Relaxed structures from a DFT study of interstitial H next to interstitial H in MgO (Fm-3m)

They can include metastable forms, forms that only their symmetry keeps from distorting, and reference structures, such as a clean host or a free molecule. Many lattices were held, and may come from another functional. Learned potentials proposed many of the starting structures, and made any amorphous part.

A supercell with the defect (2 H, 39 Mg and 39 O atoms), relaxed in r2SCAN:
80
Lattice="-6.3057 4.2038 -6.3057 4.2038 6.3057 -6.3057 6.3057 -4.2038 -6.3057" pbc="T T T"
O 4.209 6.298 -16.829
O 2.11 6.25 -14.77
Mg 2.105 4.19 -14.73
O 4.195 4.19 -14.707
Mg 6.293 4.191 -14.702
Mg 4.212 6.294 -14.722
O -0.01 2.116 -12.616
Mg 2.093 2.114 -12.623
O 4.215 2.118 -12.619
Mg 6.327 2.105 -12.613
O 8.415 2.093 -12.617
Mg 0 4.204 -12.614
O 2.105 4.193 -12.613
Mg 4.22 4.192 -12.616
O 6.324 4.189 -12.613
Mg 2.134 6.24 -12.646
O 4.26 6.249 -12.618
O 0.003 6.31 -12.616
Mg -0.112 8.373 -12.647
Mg 2.092 0.012 -10.499
Mg 6.313 0 -10.508
O 8.406 -0.02 -10.529
O -2.092 2.1 -10.524
Mg 0.018 2.099 -10.526
O 2.119 2.104 -10.525
Mg 4.22 2.114 -10.496
O 6.322 2.111 -10.519
Mg 8.417 2.084 -10.524
Mg -2.098 4.201 -10.514
O 0.005 4.206 -10.519
Mg 2.106 4.199 -10.514
O 4.21 4.198 -10.511
Mg 6.313 4.2 -10.514
O -2.111 6.288 -10.517
Mg -0.002 6.298 -10.507
O 2.106 6.306 -10.514
Mg 4.213 6.294 -10.525
Mg -2.115 8.396 -10.498
O 4.263 0.075 -10.435
O -0.073 8.348 -10.436
Mg -2.067 2.068 -8.475
O 0.057 2.094 -8.466
O 4.21 -2.111 -8.389
Mg 6.321 -2.105 -8.4
O 2.116 -0.009 -8.413
Mg 4.217 0.015 -8.396
O 6.318 -0.007 -8.399
Mg 2.118 2.095 -8.426
O 4.213 2.118 -8.394
Mg 6.323 2.093 -8.418
Mg -4.206 4.205 -8.416
O -2.096 4.2 -8.406
Mg 0.01 4.187 -8.419
O 2.107 4.2 -8.413
Mg 4.197 4.205 -8.422
O 6.31 4.201 -8.406
O -4.2 6.309 -8.425
Mg -2.098 6.31 -8.427
O 0.006 6.285 -8.399
Mg 2.103 6.286 -8.403
O 4.194 6.302 -8.425
O -1.862 1.859 -6.55
O -4.276 4.278 -6.365
Mg 6.295 -4.19 -6.317
Mg 4.211 -2.103 -6.307
Mg 2.116 -0.022 -6.313
O 4.207 -0.001 -6.308
Mg 0.064 2.065 -6.341
O 2.112 2.09 -6.314
Mg 4.195 2.089 -6.307
O -0.001 4.196 -6.311
Mg 2.103 4.195 -6.312
O 4.185 4.199 -6.311
Mg -2.065 4.317 -6.342
H -2.621 2.623 -5.783
H -3.077 3.081 -5.325
O 2.11 -0.009 -4.205
O -0.004 2.093 -4.208
Mg 2.103 2.09 -4.21
Mg -2.068 2.065 -4.089

A supercell with the defect (2 H, 39 Mg and 39 O atoms), relaxed in HSE06:
80
Lattice="-6.3057 4.2038 -6.3057 4.2038 6.3057 -6.3057 6.3057 -4.2038 -6.3057" pbc="T T T"
O 4.206 6.302 -16.825
O 2.106 6.252 -14.769
Mg 2.101 4.194 -14.727
O 4.192 4.193 -14.703
Mg 6.289 4.196 -14.698
Mg 4.208 6.299 -14.718
O -0.014 2.12 -12.612
Mg 2.089 2.118 -12.619
O 4.211 2.122 -12.616
Mg 6.324 2.11 -12.61
O 8.411 2.097 -12.612
Mg -0.005 4.208 -12.61
O 2.101 4.196 -12.609
Mg 4.217 4.195 -12.612
O 6.321 4.192 -12.609
Mg 2.131 6.242 -12.642
O 4.259 6.25 -12.613
O -0.001 6.315 -12.612
Mg -0.122 8.376 -12.643
Mg 2.09 0.014 -10.497
Mg 6.308 0.003 -10.504
O 8.402 -0.017 -10.526
O -2.096 2.104 -10.52
Mg 0.015 2.103 -10.523
O 2.116 2.107 -10.522
Mg 4.216 2.118 -10.492
O 6.318 2.114 -10.515
Mg 8.413 2.087 -10.521
Mg -2.101 4.206 -10.509
O 0.001 4.21 -10.515
Mg 2.102 4.203 -10.51
O 4.206 4.202 -10.506
Mg 6.309 4.204 -10.51
O -2.114 6.292 -10.513
Mg -0.005 6.303 -10.504
O 2.102 6.311 -10.51
Mg 4.21 6.298 -10.521
Mg -2.119 8.401 -10.494
O 4.256 0.076 -10.434
O -0.074 8.356 -10.435
Mg -2.07 2.071 -8.472
O 0.056 2.098 -8.465
O 4.206 -2.107 -8.385
Mg 6.318 -2.101 -8.396
O 2.113 -0.005 -8.41
Mg 4.213 0.019 -8.392
O 6.313 -0.003 -8.395
Mg 2.115 2.099 -8.423
O 4.21 2.121 -8.39
Mg 6.32 2.097 -8.415
Mg -4.209 4.208 -8.411
O -2.099 4.204 -8.401
Mg 0.007 4.19 -8.415
O 2.104 4.204 -8.409
Mg 4.193 4.209 -8.418
O 6.307 4.205 -8.4
O -4.204 6.313 -8.421
Mg -2.101 6.315 -8.424
O 0.002 6.289 -8.396
Mg 2.099 6.29 -8.398
O 4.191 6.306 -8.42
O -1.859 1.856 -6.551
O -4.278 4.28 -6.358
Mg 6.291 -4.186 -6.312
Mg 4.207 -2.099 -6.302
Mg 2.112 -0.018 -6.309
O 4.203 0.003 -6.304
Mg 0.063 2.069 -6.337
O 2.109 2.094 -6.31
Mg 4.191 2.092 -6.303
O -0.006 4.201 -6.307
Mg 2.098 4.198 -6.308
O 4.181 4.203 -6.307
Mg -2.069 4.327 -6.338
H -2.607 2.61 -5.799
H -3.069 3.073 -5.337
O 2.107 -0.005 -4.2
O -0.009 2.097 -4.204
Mg 2.099 2.094 -4.206
Mg -2.071 2.069 -4.08

A supercell with the defect (2 H, 39 Mg and 39 O atoms), relaxed in PBEsol:
80
Lattice="-6.3057 4.2038 -6.3057 4.2038 6.3057 -6.3057 6.3057 -4.2038 -6.3057" pbc="T T T"
O 4.205 6.302 -16.825
O 2.104 6.251 -14.771
Mg 2.099 4.194 -14.727
O 4.188 4.195 -14.7
Mg 6.284 4.198 -14.692
Mg 4.208 6.302 -14.718
O -0.017 2.122 -12.61
Mg 2.085 2.122 -12.617
O 4.208 2.129 -12.613
Mg 6.321 2.11 -12.607
O 8.407 2.098 -12.611
Mg -0.008 4.21 -12.608
O 2.098 4.194 -12.607
Mg 4.216 4.197 -12.609
O 6.319 4.193 -12.606
Mg 2.129 6.226 -12.64
O 4.26 6.249 -12.611
O 0.001 6.32 -12.609
Mg -0.129 8.392 -12.628
Mg 2.103 0.001 -10.509
Mg 6.305 0.005 -10.501
O 8.398 -0.017 -10.526
O -2.098 2.105 -10.524
Mg 0.019 2.101 -10.524
O 2.118 2.108 -10.522
Mg 4.214 2.123 -10.488
O 6.315 2.117 -10.513
Mg 8.411 2.087 -10.522
Mg -2.102 4.209 -10.509
O -0.001 4.212 -10.513
Mg 2.099 4.204 -10.505
O 4.203 4.206 -10.503
Mg 6.305 4.207 -10.509
O -2.116 6.294 -10.511
Mg -0.007 6.305 -10.501
O 2.098 6.316 -10.512
Mg 4.204 6.303 -10.52
Mg -2.124 8.404 -10.49
O 4.254 0.083 -10.426
O -0.081 8.357 -10.428
Mg -2.072 2.074 -8.491
O 0.058 2.1 -8.467
O 4.203 -2.104 -8.376
Mg 6.315 -2.1 -8.394
O 2.113 -0.005 -8.408
Mg 4.211 0.023 -8.386
O 6.312 -0.001 -8.392
Mg 2.117 2.097 -8.426
O 4.21 2.126 -8.386
Mg 6.319 2.102 -8.411
Mg -4.211 4.21 -8.409
O -2.102 4.202 -8.397
Mg 0.002 4.19 -8.412
O 2.101 4.206 -8.408
Mg 4.192 4.212 -8.415
O 6.308 4.208 -8.396
O -4.206 6.314 -8.42
Mg -2.103 6.315 -8.421
O 0 6.29 -8.393
Mg 2.096 6.292 -8.397
O 4.187 6.309 -8.419
O -1.829 1.827 -6.583
O -4.283 4.286 -6.357
Mg 6.286 -4.182 -6.31
Mg 4.204 -2.098 -6.3
Mg 2.113 -0.018 -6.307
O 4.202 0.006 -6.3
Mg 0.079 2.071 -6.336
O 2.112 2.095 -6.309
Mg 4.192 2.097 -6.3
O -0.012 4.198 -6.304
Mg 2.096 4.201 -6.308
O 4.174 4.207 -6.304
Mg -2.084 4.334 -6.324
H -2.517 2.52 -5.886
H -3.026 3.031 -5.375
O 2.105 -0.003 -4.198
O -0.015 2.1 -4.205
Mg 2.098 2.095 -4.203
Mg -2.086 2.084 -4.07

A supercell with the defect (2 H, 39 Mg and 39 O atoms), relaxed in RPBE:
80
Lattice="-6.3057 4.2038 -6.3057 4.2038 6.3057 -6.3057 6.3057 -4.2038 -6.3057" pbc="T T T"
O 4.206 6.301 -16.825
O 2.107 6.258 -14.763
Mg 2.103 4.193 -14.726
O 4.193 4.194 -14.704
Mg 6.291 4.194 -14.698
Mg 4.207 6.299 -14.717
O -0.012 2.117 -12.613
Mg 2.092 2.116 -12.621
O 4.212 2.12 -12.616
Mg 6.323 2.106 -12.611
O 8.412 2.096 -12.614
Mg -0.002 4.206 -12.612
O 2.103 4.195 -12.61
Mg 4.216 4.195 -12.613
O 6.32 4.192 -12.61
Mg 2.128 6.245 -12.639
O 0.002 6.311 -12.613
O 4.253 6.256 -12.614
Mg -0.108 8.375 -12.645
Mg 2.087 0.017 -10.493
Mg 6.312 0.002 -10.505
O 8.404 -0.016 -10.526
O -2.095 2.102 -10.522
Mg 0.015 2.102 -10.524
O 2.117 2.106 -10.522
Mg 4.217 2.116 -10.495
O 6.32 2.113 -10.516
Mg 8.414 2.088 -10.522
Mg -2.1 4.203 -10.512
O 0.002 4.207 -10.516
Mg 2.103 4.201 -10.511
O 4.207 4.201 -10.509
Mg 6.31 4.203 -10.512
O -2.112 6.291 -10.515
Mg -0.004 6.299 -10.505
O 2.102 6.307 -10.513
Mg 4.21 6.297 -10.522
Mg -2.118 8.4 -10.497
O 4.261 0.074 -10.435
O -0.073 8.351 -10.436
Mg -2.073 2.074 -8.47
O 0.051 2.097 -8.459
O 4.207 -2.108 -8.386
Mg 6.319 -2.103 -8.398
O 2.113 -0.006 -8.409
Mg 4.215 0.015 -8.393
O 6.316 -0.005 -8.396
Mg 2.117 2.098 -8.422
O 4.212 2.12 -8.391
Mg 6.32 2.096 -8.416
Mg -4.208 4.207 -8.416
O -2.098 4.201 -8.405
Mg 0.007 4.189 -8.416
O 2.105 4.202 -8.411
Mg 4.196 4.208 -8.419
O 6.309 4.204 -8.405
O -4.201 6.311 -8.423
Mg -2.1 6.312 -8.424
O 0.003 6.287 -8.396
Mg 2.1 6.29 -8.401
O 4.191 6.305 -8.423
O -1.879 1.877 -6.532
O -4.276 4.277 -6.363
Mg 6.293 -4.189 -6.315
Mg 4.208 -2.101 -6.304
Mg 2.113 -0.017 -6.31
O 4.205 0.001 -6.305
Mg 0.06 2.072 -6.334
O 2.111 2.093 -6.311
Mg 4.195 2.092 -6.304
O -0.002 4.198 -6.308
Mg 2.1 4.198 -6.31
O 4.183 4.203 -6.308
Mg -2.067 4.311 -6.34
H -2.647 2.648 -5.758
H -3.102 3.105 -5.302
O 2.107 -0.007 -4.203
O -0.005 2.097 -4.206
Mg 2.101 2.093 -4.208
Mg -2.07 2.068 -4.093
